Relaxed structures from a DFT study of a free-standing (110) film of 2 cation layers cut from tetragonal (P42/nmc) Hf0.5Zr0.5O2; indexed on a 3.6 × 3.6 × 5.2 Å cell, Hf and Zr in alternate planes, with 2 × (O replaced by 2 F) on each face per 26 Å² cell

They can include metastable forms, forms that only their symmetry keeps from distorting, and reference structures, such as a clean host or a free molecule. Many lattices were held, and may come from another functional. Learned potentials proposed many of the starting structures, and made any amorphous part.

A film (8 F, 2 Hf, 4 O and 2 Zr atoms), relaxed in r2SCAN+rVV10:
16
Lattice="5.0625 0 0 0 5.1806 0 0 0 19.3" pbc="T T F"
F 3.548 1.116 7.015
F 4.068 3.68 7.019
F 1.06 0.614 7.513
F 1.449 3.189 7.516
Hf 4.872 2.148 8.244
Zr 2.725 4.74 8.236
O 4.076 0.564 9.369
O 3.525 3.15 9.374
O 0.995 2.023 9.924
O 1.545 4.609 9.931
Zr 0.194 0.432 11.063
Hf 2.341 3.024 11.055
F 3.981 1.984 11.783
F 3.592 4.557 11.787
F 1.538 1.492 12.28
F 1.018 4.057 12.285
